Relaxed point defects in LiSbO3 (R-3)

Each is one defect in a periodic cell, named by the atoms that it adds and removes. Nearby atoms may have rearranged, and its site needn't be the most stable one. Unless it was free, the lattice is the bulk crystal's, which may come from another functional.

One Sb vacancy (Li16O48Sb15, charge -5), loosely relaxed in r2SCAN:
79
Lattice="-5.2109 -9.0255 0 -10.4217 0 0 -5.2109 -3.0085 -9.6269" pbc="T T T"
Li -10.403 -9.129 -8.925
Li -15.633 -9.024 -8.917
Li -13.13 -4.466 -8.921
Li -7.729 -4.442 -8.918
O -9.268 -10.493 -8.48
O -14.876 -4.777 -8.476
O -7.121 -2.775 -8.48
O -14.658 -10.558 -8.272
O -17.448 -9.099 -8.272
O -12.288 -9.041 -8.333
O -14.792 -7.414 -8.271
O -9.515 -7.34 -8.318
O -12.026 -6.136 -8.316
O -6.866 -6.119 -8.329
O -9.727 -4.565 -8.316
O -12.11 -2.882 -8.332
Sb -13.092 -7.55 -7.34
Sb -7.759 -7.563 -7.34
Sb -10.416 -2.934 -7.34
Sb -18.428 -10.658 -7.095
Sb -12.818 -10.622 -7.094
Sb -10.423 -6.016 -7.106
Sb -15.65 -5.788 -7.094
O -16.568 -10.693 -6.135
O -13.719 -8.998 -6.135
O -8.516 -8.94 -6.097
O -16.613 -7.379 -6.135
O -11.441 -7.386 -6.11
O -13.908 -6.208 -6.095
O -8.725 -6.212 -6.111
O -11.099 -4.448 -6.111
O -8.842 -2.902 -6.1
O -11.363 -10.53 -5.922
O -6.042 -4.577 -5.921
O -13.86 -2.944 -5.923
Li -15.634 -9.025 -5.613
Li -10.425 -9.011 -5.457
Li -13.018 -4.519 -5.456
Li -7.828 -4.518 -5.455
Li -5.212 -3.009 -5.291
Li -13.051 -7.532 -4.406
Li -7.794 -7.538 -4.407
Li -10.419 -2.984 -4.407
O -12.066 -9.09 -3.454
O -6.817 -9.12 -3.485
O -14.911 -7.591 -3.487
O -9.717 -7.556 -3.495
O -12.106 -5.86 -3.495
O -6.941 -5.905 -3.457
O -4.169 -4.679 -3.531
O -9.442 -4.64 -3.496
O -12.259 -3.06 -3.455
O -7.175 -3.076 -3.531
O -9.539 -1.346 -3.488
O -4.287 -1.276 -3.529
Sb -10.422 -6.019 -2.471
Sb -5.199 -6.015 -2.523
Sb -7.82 -1.52 -2.521
Sb -2.616 -1.5 -2.52
Sb -15.632 -9.029 -2.273
Sb -10.424 -9.027 -2.316
Sb -13.024 -4.513 -2.316
Sb -7.816 -4.515 -2.317
O -13.921 -9.217 -1.311
O -8.737 -9.2 -1.308
O -11.116 -7.479 -1.293
O -5.905 -7.451 -1.314
O -14.018 -5.889 -1.31
O -8.809 -5.891 -1.294
O -11.337 -4.689 -1.292
O -6.095 -4.651 -1.347
O -8.512 -2.971 -1.31
O -3.35 -2.959 -1.345
O -11.441 -1.391 -1.311
O -6.19 -1.426 -1.345
Li -5.212 -3.012 -0.473
Li -7.801 -7.653 -0.283
Li -13.151 -7.469 -0.281
Li -10.311 -2.929 -0.277

One Sb vacancy (Li16O48Sb15, charge -4, atomic moments summing to 0.8 μB), loosely relaxed in r2SCAN:
79
Lattice="-5.2109 -9.0255 0 -10.4217 0 0 -5.2109 -3.0085 -9.6269" pbc="T T T"
Li -10.422 -9.113 -8.96
Li -15.634 -9.026 -8.957
Li -13.102 -4.46 -8.959
Li -7.739 -4.471 -8.958
O -9.257 -10.497 -8.492
O -14.875 -4.796 -8.481
O -7.13 -2.773 -8.489
O -14.624 -10.576 -8.275
O -17.477 -9.111 -8.279
O -12.3 -9.039 -8.326
O -14.794 -7.376 -8.273
O -9.52 -7.346 -8.312
O -12.031 -6.13 -8.309
O -6.861 -6.127 -8.321
O -9.72 -4.567 -8.311
O -12.1 -2.873 -8.329
Sb -7.774 -7.564 -7.331
Sb -13.087 -7.537 -7.33
Sb -10.406 -2.947 -7.332
Sb -18.391 -10.65 -7.085
Sb -12.84 -10.596 -7.078
Sb -10.423 -6.015 -7.102
Sb -15.669 -5.822 -7.067
O -16.553 -10.687 -6.138
O -13.732 -8.986 -6.133
O -8.522 -8.956 -6.103
O -16.619 -7.397 -6.13
O -11.448 -7.381 -6.105
O -13.92 -6.194 -6.099
O -8.726 -6.22 -6.107
O -11.093 -4.444 -6.106
O -8.826 -2.899 -6.102
O -11.346 -10.537 -5.96
O -6.043 -4.554 -5.954
O -13.874 -2.954 -5.965
Li -15.633 -9.025 -5.549
Li -10.427 -9.012 -5.426
Li -13.017 -4.516 -5.425
Li -7.825 -4.519 -5.423
Li -5.211 -3.006 -5.24
Li -13.047 -7.526 -4.372
Li -7.801 -7.539 -4.373
Li -10.414 -2.99 -4.372
O -12.06 -9.097 -3.461
O -6.817 -9.124 -3.487
O -14.913 -7.588 -3.49
O -9.719 -7.561 -3.493
O -12.109 -5.856 -3.494
O -6.938 -5.898 -3.461
O -4.172 -4.671 -3.529
O -9.437 -4.639 -3.493
O -12.269 -3.061 -3.462
O -7.169 -3.078 -3.528
O -9.536 -1.343 -3.49
O -4.292 -1.282 -3.528
Sb -10.422 -6.019 -2.478
Sb -5.199 -6.01 -2.524
Sb -7.817 -1.521 -2.522
Sb -2.621 -1.5 -2.523
Sb -15.631 -9.026 -2.279
Sb -10.423 -9.031 -2.31
Sb -13.028 -4.512 -2.311
Sb -7.813 -4.515 -2.31
O -13.922 -9.219 -1.308
O -8.732 -9.197 -1.304
O -11.117 -7.476 -1.291
O -5.902 -7.45 -1.311
O -14.019 -5.893 -1.306
O -8.812 -5.893 -1.29
O -11.336 -4.688 -1.291
O -6.097 -4.658 -1.333
O -8.517 -2.968 -1.305
O -3.341 -2.955 -1.333
O -11.442 -1.389 -1.31
O -6.196 -1.419 -1.333
Li -5.212 -3.011 -0.493
Li -7.791 -7.624 -0.339
Li -13.13 -7.491 -0.339
Li -10.343 -2.939 -0.332

One interstitial O atom (Li16O49Sb16, charge -2), loosely relaxed in r2SCAN:
81
Lattice="-5.2109 -9.0255 0 -10.4217 0 0 -5.2109 -3.0085 -9.6269" pbc="T T T"
Li -10.367 -8.979 -9.462
Li -13.079 -4.482 -9.059
Li -15.618 -8.859 -9.027
Li -7.8 -4.482 -9.019
O -12.191 -11.611 -8.578
O -9.373 -10.604 -8.478
O -17.571 -9.099 -8.362
O -12.412 -8.904 -8.404
O -9.532 -7.287 -8.358
O -14.746 -10.539 -8.302
O -12.006 -6.029 -8.312
O -14.945 -4.567 -8.254
O -9.693 -4.506 -8.269
O -12.142 -2.856 -8.286
O -14.829 -7.192 -8.174
O -6.802 -6.096 -8.224
Sb -5.286 -2.897 -7.555
Sb -7.823 -7.521 -7.37
Sb -13.08 -7.387 -7.337
Sb -10.434 -2.952 -7.29
Sb -13.066 -10.39 -7.223
Sb -18.283 -10.524 -7.133
Sb -10.41 -5.978 -7.092
Sb -15.737 -5.883 -6.726
O -6.315 -4.14 -6.508
O -11.324 -10.532 -6.334
O -8.603 -8.965 -6.179
O -16.691 -7.567 -6.153
O -14.159 -2.855 -6.199
O -8.801 -2.768 -6.153
O -16.609 -10.69 -6.087
O -13.737 -8.88 -6.135
O -11.44 -7.358 -6.127
O -8.718 -6.204 -6.103
O -13.841 -6.069 -6.069
O -11.077 -4.411 -6.057
Li -10.472 -9.013 -5.436
Li -15.638 -9.025 -5.319
Li -7.769 -4.422 -5.269
Li -13.046 -4.422 -5.202
O -5.647 -5.486 -4.78
Li -5.289 -3.346 -4.465
Li -12.933 -7.552 -4.319
Li -7.848 -7.575 -4.324
Li -10.392 -3.091 -4.181
O -14.807 -7.691 -3.575
O -11.974 -9.262 -3.548
O -6.731 -9.179 -3.495
O -9.737 -7.601 -3.491
O -7.157 -3.217 -3.503
O -9.48 -1.416 -3.463
O -4.203 -1.364 -3.498
O -12.096 -5.855 -3.422
O -9.455 -4.653 -3.364
O -4.02 -4.455 -3.425
O -12.189 -3.086 -3.378
O -7.226 -6.194 -3.111
Sb -5.221 -6.005 -2.882
Sb -7.765 -1.609 -2.514
Sb -2.516 -1.515 -2.465
Sb -10.434 -6.08 -2.415
Sb -10.379 -9.092 -2.325
Sb -15.54 -9.033 -2.281
Sb -7.839 -4.615 -2.156
Sb -12.985 -4.523 -2.161
O -5.758 -7.44 -1.38
O -14.072 -5.948 -1.385
O -6.011 -4.7 -1.427
O -13.828 -9.267 -1.299
O -8.676 -9.188 -1.311
O -11.162 -7.583 -1.313
O -6.133 -1.488 -1.346
O -8.453 -2.989 -1.215
O -3.216 -2.911 -1.187
O -11.353 -1.349 -1.235
O -8.927 -5.909 -1.095
O -11.32 -4.766 -1.149
Li -7.664 -7.556 -0.693
Li -13.077 -7.517 -0.555
Li -5.147 -3.07 -0.558
Li -10.396 -2.981 -0.14

One interstitial O atom (Li16O49Sb16, charge -1, atomic moments summing to 0.9 μB), loosely relaxed in r2SCAN:
81
Lattice="-5.2109 -9.0255 0 -10.4217 0 0 -5.2109 -3.0085 -9.6269" pbc="T T T"
Li -10.395 -8.968 -9.337
Li -15.647 -8.881 -9.068
Li -7.84 -4.464 -9.097
Li -13.078 -4.45 -9.083
O -12.186 -11.663 -8.498
O -9.393 -10.576 -8.443
O -17.586 -9.047 -8.362
O -12.401 -8.917 -8.375
O -9.573 -7.268 -8.359
O -14.713 -10.535 -8.317
O -6.84 -6.055 -8.263
O -12.053 -6.015 -8.304
O -14.967 -4.546 -8.297
O -9.724 -4.491 -8.293
O -12.147 -2.798 -8.314
O -14.825 -7.207 -8.226
Sb -5.263 -2.892 -7.505
Sb -7.861 -7.479 -7.379
Sb -13.096 -7.389 -7.332
Sb -10.441 -2.927 -7.316
Sb -13.064 -10.393 -7.189
Sb -18.277 -10.481 -7.131
Sb -10.445 -5.944 -7.101
Sb -15.738 -5.902 -6.891
O -11.329 -10.547 -6.282
O -6.155 -4.183 -6.35
O -8.593 -8.922 -6.162
O -16.705 -7.486 -6.165
O -14.12 -2.831 -6.192
O -8.813 -2.776 -6.152
O -16.59 -10.645 -6.113
O -13.752 -8.868 -6.125
O -11.474 -7.321 -6.118
O -8.744 -6.158 -6.126
O -13.935 -6.057 -6.073
O -11.111 -4.375 -6.081
Li -10.481 -8.977 -5.41
Li -15.653 -8.996 -5.308
Li -7.848 -4.352 -5.329
Li -13.031 -4.42 -5.229
O -5.694 -5.571 -4.599
Li -5.22 -3.185 -4.357
Li -7.868 -7.664 -4.336
Li -12.935 -7.59 -4.283
Li -10.386 -3.075 -4.204
O -11.979 -9.266 -3.532
O -6.726 -9.188 -3.493
O -14.781 -7.696 -3.508
O -9.734 -7.646 -3.52
O -7.137 -3.208 -3.519
O -9.481 -1.42 -3.458
O -4.218 -1.398 -3.496
O -12.087 -5.874 -3.443
O -9.429 -4.681 -3.433
O -4.022 -4.504 -3.431
O -12.186 -3.096 -3.407
O -7.17 -6.227 -3.201
Sb -5.162 -6.043 -2.723
Sb -10.405 -6.103 -2.463
Sb -7.768 -1.616 -2.508
Sb -2.518 -1.533 -2.483
Sb -15.544 -9.058 -2.26
Sb -10.379 -9.111 -2.315
Sb -7.821 -4.627 -2.226
Sb -12.95 -4.534 -2.187
O -6.027 -4.726 -1.416
O -13.836 -9.296 -1.272
O -8.672 -9.217 -1.312
O -11.135 -7.579 -1.322
O -5.77 -7.467 -1.33
O -14.031 -5.94 -1.338
O -8.458 -3.028 -1.254
O -6.14 -1.501 -1.336
O -8.867 -5.952 -1.183
O -11.274 -4.774 -1.194
O -3.204 -2.94 -1.211
O -11.364 -1.377 -1.241
Li -7.696 -7.584 -0.602
Li -5.144 -3.076 -0.553
Li -13.04 -7.548 -0.532
Li -10.379 -2.975 -0.272

One interstitial Sb atom (Li16O48Sb17, charge +5), loosely relaxed in r2SCAN:
81
Lattice="-5.2109 -9.0255 0 -10.4217 0 0 -5.2109 -3.0085 -9.6269" pbc="T T T"
Li -15.653 -9.05 -9.128
Li -10.507 -8.982 -9.087
Li -13.001 -4.613 -9.103
Li -7.911 -4.595 -8.846
O -9.482 -10.69 -8.4
O -17.588 -9.049 -8.4
O -14.711 -10.685 -8.25
O -14.765 -7.392 -8.286
O -9.551 -7.404 -8.269
O -12.045 -6.201 -8.32
O -14.954 -4.67 -8.265
O -9.766 -4.623 -8.272
O -12.194 -2.934 -8.329
O -7.036 -2.875 -8.259
O -12.339 -9.192 -8.235
O -6.845 -6.094 -8.173
Sb -5.276 -3.066 -7.523
Sb -18.258 -10.526 -7.312
Sb -13.047 -7.576 -7.324
Sb -7.855 -7.552 -7.282
Sb -10.485 -3.073 -7.29
Sb -10.461 -6.073 -7.074
Sb -13.14 -10.564 -7.027
Sb -15.646 -6.118 -7.023
O -16.675 -10.741 -6.136
O -8.518 -9.11 -6.116
O -11.498 -7.413 -6.071
O -13.959 -6.254 -6.059
O -11.142 -4.499 -6.069
O -11.287 -10.832 -6.006
O -13.739 -8.989 -6.046
O -16.685 -7.47 -6.044
O -8.787 -6.305 -6.031
O -5.9 -4.381 -5.982
O -14.192 -2.91 -6.039
O -8.89 -2.93 -6.035
Li -15.556 -8.983 -5.32
Li -10.419 -8.814 -5.322
Li -12.875 -4.797 -5.313
Li -8.113 -4.646 -5.267
Li -17.946 -10.346 -4.778
Sb -5.24 -3.027 -4.54
Li -13.076 -7.574 -4.357
Li -7.865 -7.468 -4.244
Li -10.4 -3.088 -4.228
O -12.051 -9.213 -3.554
O -12.176 -5.783 -3.557
O -4.328 -4.513 -3.567
O -6.985 -3.082 -3.574
O -9.778 -7.667 -3.519
O -15.014 -7.633 -3.522
O -6.935 -5.837 -3.531
O -9.381 -4.675 -3.526
O -4.362 -1.516 -3.534
O -9.587 -1.377 -3.493
O -6.951 -9.232 -3.38
O -12.413 -2.987 -3.437
Sb -10.458 -6.046 -2.56
Sb -5.279 -6.096 -2.51
Sb -7.878 -1.503 -2.517
Sb -15.678 -9.066 -2.261
Sb -10.538 -9.02 -2.262
Sb -13.003 -4.512 -2.262
Sb -7.849 -4.618 -2.237
Sb -2.626 -1.552 -2.213
O -14.067 -5.912 -1.428
O -8.507 -2.999 -1.385
O -13.964 -9.227 -1.297
O -8.868 -9.243 -1.258
O -5.964 -7.504 -1.284
O -11.23 -7.449 -1.343
O -8.877 -5.988 -1.304
O -11.303 -4.691 -1.33
O -6.128 -4.736 -1.303
O -6.264 -1.444 -1.333
O -3.369 -3.046 -1.192
O -11.419 -1.391 -1.143
Li -13.096 -7.528 -0.707
Li -7.871 -7.533 -0.439
Li -10.393 -3.08 -0.44
Li -5.313 -3.064 -0.421

One interstitial Sb atom (Li16O48Sb17, charge +3), loosely relaxed in r2SCAN:
81
Lattice="-5.2109 -9.0255 0 -10.4217 0 0 -5.2109 -3.0085 -9.6269" pbc="T T T"
Li -15.512 -9.043 -9.117
Li -12.882 -4.554 -9.075
Li -10.298 -8.977 -9.033
Li -7.709 -4.512 -9.028
O -9.236 -10.619 -8.431
O -17.383 -9.044 -8.37
O -11.902 -6.13 -8.353
O -14.503 -10.646 -8.32
O -12.205 -9.075 -8.298
O -14.636 -7.357 -8.334
O -9.41 -7.372 -8.307
O -6.712 -6.105 -8.317
O -14.809 -4.595 -8.337
O -9.58 -4.593 -8.309
O -11.972 -2.896 -8.336
O -6.821 -2.805 -8.334
Sb -5.069 -2.971 -7.524
Sb -12.93 -7.501 -7.36
Sb -7.698 -7.518 -7.336
Sb -10.262 -3.031 -7.325
Sb -18.021 -10.522 -7.226
Sb -12.924 -10.499 -7.097
Sb -15.531 -6.04 -7.127
Sb -10.305 -6.031 -7.124
O -8.305 -9.013 -6.151
O -5.812 -4.398 -6.162
O -13.971 -2.791 -6.17
O -16.4 -10.735 -6.131
O -11.159 -10.696 -6.14
O -13.589 -8.937 -6.078
O -16.527 -7.391 -6.119
O -11.384 -7.315 -6.127
O -8.644 -6.268 -6.079
O -13.846 -6.178 -6.118
O -10.946 -4.461 -6.09
O -8.665 -2.887 -6.112
Li -9.444 -10.072 -5.283
Li -15.555 -9.049 -5.347
Li -12.763 -4.632 -5.331
Li -8.256 -4.609 -5.174
Li -11.154 -8.512 -4.835
Sb -5.383 -3.309 -4.378
Li -7.9 -7.586 -4.281
Li -13.409 -7.379 -4.318
Li -10.58 -3.028 -4.262
O -9.887 -7.699 -3.472
O -12.247 -5.916 -3.491
O -7.006 -5.886 -3.461
O -4.311 -4.898 -3.502
O -9.504 -4.729 -3.466
O -12.52 -3.166 -3.49
O -7.298 -3.174 -3.493
O -9.634 -1.435 -3.456
O -6.951 -9.258 -3.427
O -12.129 -9.238 -3.407
O -15.094 -7.699 -3.448
O -4.394 -1.334 -3.436
Sb -10.546 -6.103 -2.497
Sb -5.364 -6.192 -2.392
Sb -7.962 -1.57 -2.431
Sb -2.703 -1.607 -2.406
Sb -15.766 -9.153 -2.244
Sb -13.118 -4.621 -2.226
Sb -7.955 -4.644 -2.185
Sb -10.542 -9.09 -2.136
O -14.153 -5.99 -1.253
O -6.204 -4.752 -1.281
O -11.403 -4.746 -1.296
O -3.493 -3.075 -1.311
O -8.611 -3.049 -1.262
O -6.328 -1.519 -1.258
O -14.059 -9.279 -1.247
O -8.828 -9.304 -1.211
O -6.055 -7.609 -1.22
O -11.255 -7.512 -1.241
O -8.953 -6.038 -1.249
O -11.533 -1.518 -1.217
Li -13.176 -7.592 -0.554
Li -10.511 -3.114 -0.477
Li -7.936 -7.639 -0.43
Li -5.326 -3.103 -0.427

One interstitial Sb atom (Li16O48Sb17, charge +4, atomic moments summing to 0.9 μB), loosely relaxed in r2SCAN:
81
Lattice="-5.2109 -9.0255 0 -10.4217 0 0 -5.2109 -3.0085 -9.6269" pbc="T T T"
Li -15.659 -9.053 -9.128
Li -10.512 -8.982 -9.095
Li -13.004 -4.614 -9.104
Li -7.909 -4.601 -8.853
O -9.48 -10.686 -8.452
O -17.586 -9.067 -8.393
O -12.164 -2.932 -8.359
O -14.711 -10.678 -8.26
O -12.357 -9.169 -8.271
O -14.772 -7.398 -8.295
O -9.559 -7.41 -8.26
O -12.044 -6.194 -8.313
O -14.963 -4.675 -8.317
O -9.76 -4.629 -8.266
O -7.039 -2.877 -8.307
O -6.857 -6.127 -8.208
Sb -5.273 -3.063 -7.552
Sb -18.273 -10.558 -7.322
Sb -13.057 -7.573 -7.328
Sb -7.855 -7.568 -7.284
Sb -10.48 -3.067 -7.297
Sb -13.126 -10.563 -7.057
Sb -15.657 -6.106 -7.053
Sb -10.462 -6.073 -7.068
O -14.143 -2.905 -6.163
O -11.308 -10.803 -6.109
O -16.674 -10.744 -6.143
O -8.516 -9.117 -6.124
O -13.736 -8.993 -6.061
O -16.683 -7.465 -6.055
O -11.501 -7.417 -6.071
O -13.967 -6.252 -6.078
O -11.142 -4.496 -6.07
O -5.911 -4.408 -6.07
O -8.886 -2.926 -6.053
O -8.783 -6.307 -6.032
Li -15.551 -8.98 -5.328
Li -10.416 -8.817 -5.316
Li -12.882 -4.802 -5.309
Li -8.112 -4.64 -5.259
Li -17.942 -10.346 -4.772
Sb -5.251 -3.029 -4.505
Li -13.073 -7.589 -4.342
Li -7.852 -7.462 -4.227
Li -10.403 -3.081 -4.225
O -12.039 -9.226 -3.533
O -15.006 -7.638 -3.506
O -9.775 -7.649 -3.502
O -12.173 -5.795 -3.542
O -6.929 -5.831 -3.51
O -9.396 -4.674 -3.512
O -4.271 -4.621 -3.536
O -7.113 -3.097 -3.54
O -9.588 -1.378 -3.477
O -4.29 -1.394 -3.465
O -6.936 -9.223 -3.373
O -12.43 -2.986 -3.426
Sb -5.265 -6.096 -2.489
Sb -10.463 -6.042 -2.546
Sb -7.882 -1.511 -2.493
Sb -15.676 -9.068 -2.255
Sb -13.021 -4.523 -2.251
Sb -10.512 -9.025 -2.242
Sb -7.855 -4.595 -2.225
Sb -2.637 -1.535 -2.201
O -14.061 -5.927 -1.37
O -13.962 -9.219 -1.288
O -11.224 -7.451 -1.329
O -5.97 -7.507 -1.278
O -8.878 -5.978 -1.295
O -11.313 -4.689 -1.321
O -6.127 -4.728 -1.295
O -8.524 -2.993 -1.328
O -6.258 -1.449 -1.32
O -8.85 -9.22 -1.199
O -3.376 -3.043 -1.185
O -11.418 -1.394 -1.142
Li -13.09 -7.53 -0.687
Li -7.872 -7.526 -0.438
Li -10.402 -3.075 -0.44
Li -5.305 -3.062 -0.411

O in place of one Li atom (Li15O49Sb16, charge +1), loosely relaxed in r2SCAN:
80
Lattice="-5.2109 -9.0255 0 -10.4217 0 0 -5.2109 -3.0085 -9.6269" pbc="T T T"
Li -15.49 -9.014 -9.103
Li -12.902 -4.504 -9.121
Li -7.681 -4.445 -9.091
Li -10.31 -8.974 -9.045
O -14.464 -10.64 -8.357
O -11.988 -2.779 -8.358
O -9.261 -10.573 -8.349
O -12.196 -9.093 -8.333
O -17.383 -9 -8.309
O -14.585 -7.351 -8.322
O -9.377 -7.317 -8.315
O -11.889 -6.122 -8.347
O -9.589 -4.561 -8.33
O -6.671 -6.045 -8.244
O -14.851 -4.536 -8.182
O -6.759 -2.892 -8.212
Sb -10.289 -2.989 -7.37
Sb -12.857 -7.53 -7.344
Sb -7.695 -7.468 -7.295
Sb -5.028 -2.888 -7.284
Sb -18.059 -10.464 -7.129
Sb -12.898 -10.52 -7.088
Sb -15.453 -6.074 -7.102
Sb -10.294 -5.99 -7.109
O -13.828 -2.851 -6.172
O -16.374 -10.676 -6.136
O -11.182 -10.624 -6.126
O -13.61 -8.944 -6.124
O -8.379 -8.931 -6.108
O -16.493 -7.382 -6.092
O -11.277 -7.398 -6.138
O -13.769 -6.195 -6.114
O -8.602 -6.154 -6.086
O -11.015 -4.419 -6.142
O -8.714 -2.873 -6.127
O -5.705 -4.429 -5.868
Li -12.848 -4.462 -5.391
Li -10.276 -9.08 -5.265
Li -15.512 -9.04 -5.285
Li -7.877 -4.435 -5.185
O -5.236 -3.958 -4.492
Li -13.128 -7.543 -4.28
Li -7.959 -7.547 -4.275
Li -10.48 -3 -4.321
O -4.377 -4.881 -3.865
O -12.461 -3.085 -3.551
O -4.419 -1.239 -3.552
O -12.173 -9.118 -3.457
O -6.926 -9.142 -3.485
O -15.062 -7.635 -3.479
O -9.828 -7.583 -3.5
O -7.101 -5.881 -3.49
O -12.24 -5.821 -3.512
O -9.561 -4.632 -3.477
O -7.386 -3.079 -3.509
O -9.659 -1.342 -3.488
Sb -2.766 -1.496 -2.562
Sb -5.427 -6.119 -2.516
Sb -10.519 -6.043 -2.514
Sb -7.942 -1.513 -2.505
Sb -15.769 -9.089 -2.254
Sb -10.549 -9.037 -2.284
Sb -13.049 -4.49 -2.284
Sb -7.961 -4.492 -2.259
O -14.178 -5.854 -1.464
O -6.19 -4.681 -1.373
O -3.503 -2.994 -1.413
O -14.067 -9.23 -1.266
O -8.839 -9.222 -1.288
O -11.24 -7.457 -1.301
O -6.047 -7.514 -1.261
O -8.938 -5.903 -1.266
O -11.404 -4.681 -1.285
O -11.593 -1.456 -1.293
O -6.334 -1.41 -1.291
O -8.628 -2.944 -1.231
Li -13.121 -7.595 -0.528
Li -7.985 -7.536 -0.517
Li -10.514 -3.012 -0.535
Li -5.336 -3.014 -0.544

O in place of one Li atom (Li15O49Sb16, charge +3), loosely relaxed in r2SCAN:
80
Lattice="-5.2109 -9.0255 0 -10.4217 0 0 -5.2109 -3.0085 -9.6269" pbc="T T T"
Li -15.641 -9.051 -9.088
Li -10.393 -9.037 -9.056
Li -12.987 -4.472 -8.908
Li -7.766 -4.511 -8.919
O -14.593 -10.677 -8.354
O -12.308 -9.083 -8.352
O -14.725 -7.332 -8.372
O -6.804 -6.143 -8.35
O -9.396 -10.633 -8.3
O -17.538 -9.097 -8.336
O -9.527 -7.343 -8.335
O -12.007 -6.116 -8.345
O -14.899 -4.583 -8.325
O -9.69 -4.575 -8.316
O -12.096 -2.821 -8.316
O -6.875 -2.808 -8.315
Sb -13.025 -7.51 -7.376
Sb -7.814 -7.53 -7.366
Sb -10.397 -3.012 -7.328
Sb -5.167 -3.023 -7.315
Sb -18.198 -10.526 -7.081
Sb -13.022 -10.518 -7.122
Sb -15.632 -6.027 -7.116
Sb -10.417 -6.014 -7.101
O -11.269 -10.621 -6.159
O -5.944 -4.461 -6.171
O -16.481 -10.695 -6.112
O -13.717 -8.956 -6.149
O -8.499 -8.963 -6.104
O -16.641 -7.414 -6.138
O -11.441 -7.397 -6.138
O -13.926 -6.206 -6.136
O -8.715 -6.227 -6.119
O -11.097 -4.446 -6.11
O -13.979 -2.908 -6.138
O -8.773 -2.887 -6.105
Li -10.405 -8.902 -5.478
Li -15.599 -8.996 -5.41
Li -7.812 -4.61 -5.443
Li -13.071 -4.503 -5.361
Li -7.817 -7.577 -4.404
Li -13.055 -7.488 -4.427
Li -10.4 -3.003 -4.373
O -5.438 -2.605 -4.104
O -12.097 -5.866 -3.555
O -6.887 -5.816 -3.552
O -4.136 -4.726 -3.583
O -6.663 -2.797 -3.574
O -4.705 -1.597 -3.567
O -6.872 -9.217 -3.497
O -14.966 -7.642 -3.544
O -9.753 -7.648 -3.481
O -9.31 -4.649 -3.514
O -12.329 -3.105 -3.538
O -9.518 -1.355 -3.456
O -12.084 -9.07 -3.443
Sb -5.171 -6.05 -2.572
Sb -10.427 -5.998 -2.56
Sb -2.508 -1.616 -2.454
Sb -7.879 -1.371 -2.402
Sb -15.682 -9.011 -2.283
Sb -13.012 -4.58 -2.322
Sb -10.549 -8.92 -2.176
Sb -7.796 -4.695 -2.214
O -8.796 -9.324 -1.465
O -8.398 -3.009 -1.472
O -11.292 -4.652 -1.361
O -6.056 -4.668 -1.361
O -3.362 -3.011 -1.363
O -5.968 -7.437 -1.347
O -8.847 -6 -1.278
O -14.026 -5.942 -1.328
O -14.01 -9.154 -1.223
O -11.162 -7.363 -1.242
O -11.414 -1.399 -1.248
O -6.267 -1.333 -1.234
Li -7.776 -7.554 -0.425
Li -13.081 -7.451 -0.384
Li -10.439 -3.053 -0.427
Li -5.204 -3.021 -0.411

O in place of one Li atom (Li15O49Sb16, charge -1), loosely relaxed in r2SCAN:
80
Lattice="-5.2109 -9.0255 0 -10.4217 0 0 -5.2109 -3.0085 -9.6269" pbc="T T T"
Li -7.758 -4.495 -9.207
Li -15.607 -8.98 -9.097
Li -13.03 -4.529 -9.131
Li -10.383 -8.997 -9.049
O -14.582 -10.624 -8.376
O -9.402 -10.632 -8.351
O -17.513 -9.043 -8.364
O -12.079 -2.805 -8.392
O -12.294 -9.039 -8.339
O -14.699 -7.326 -8.327
O -9.507 -7.326 -8.32
O -11.997 -6.099 -8.317
O -6.779 -6.12 -8.349
O -9.689 -4.561 -8.334
O -14.906 -4.547 -8.321
O -6.873 -2.825 -8.326
Sb -10.387 -2.984 -7.374
Sb -12.996 -7.492 -7.328
Sb -7.792 -7.489 -7.345
Sb -5.175 -2.99 -7.277
Sb -18.201 -10.501 -7.175
Sb -12.988 -10.502 -7.145
Sb -15.604 -5.998 -7.121
Sb -10.394 -5.987 -7.099
O -16.494 -10.663 -6.185
O -11.299 -10.641 -6.164
O -8.484 -8.949 -6.159
O -13.929 -2.878 -6.199
O -8.796 -2.856 -6.155
O -13.714 -8.95 -6.143
O -16.606 -7.401 -6.143
O -11.398 -7.382 -6.113
O -13.907 -6.179 -6.109
O -8.683 -6.167 -6.122
O -5.9 -4.463 -6.146
O -11.094 -4.407 -6.127
Li -10.333 -9.151 -5.302
Li -15.614 -9.028 -5.346
Li -7.655 -4.338 -5.263
Li -13.105 -4.374 -5.238
Li -7.882 -7.561 -4.297
Li -13.05 -7.521 -4.29
Li -10.398 -3.074 -4.313
O -9.528 -10.107 -3.658
O -4.511 -3.319 -3.566
O -7.332 -3.088 -3.569
O -6.883 -9.216 -3.539
O -12.099 -9.102 -3.488
O -15.002 -7.617 -3.496
O -9.733 -7.546 -3.474
O -6.967 -5.852 -3.497
O -4.109 -4.781 -3.549
O -9.49 -4.638 -3.453
O -12.253 -3.183 -3.452
O -9.59 -1.346 -3.539
O -12.15 -5.914 -3.402
Sb -2.74 -1.626 -2.629
Sb -7.876 -1.514 -2.558
Sb -5.293 -6.082 -2.484
Sb -10.422 -6.041 -2.462
Sb -15.739 -9.103 -2.306
Sb -10.464 -9.03 -2.31
Sb -7.856 -4.495 -2.288
Sb -12.998 -4.574 -2.185
O -6.255 -1.426 -1.359
O -8.775 -9.318 -1.314
O -14.009 -9.234 -1.327
O -11.131 -7.494 -1.262
O -6.011 -7.522 -1.313
O -14.096 -5.953 -1.266
O -8.811 -5.912 -1.27
O -6.124 -4.685 -1.324
O -8.545 -2.941 -1.269
O -11.53 -1.454 -1.337
O -11.308 -4.744 -1.201
O -3.277 -3.014 -1.23
Li -5.222 -3.017 -0.623
Li -13.082 -7.608 -0.539
Li -7.891 -7.6 -0.536
Li -10.462 -2.99 -0.509
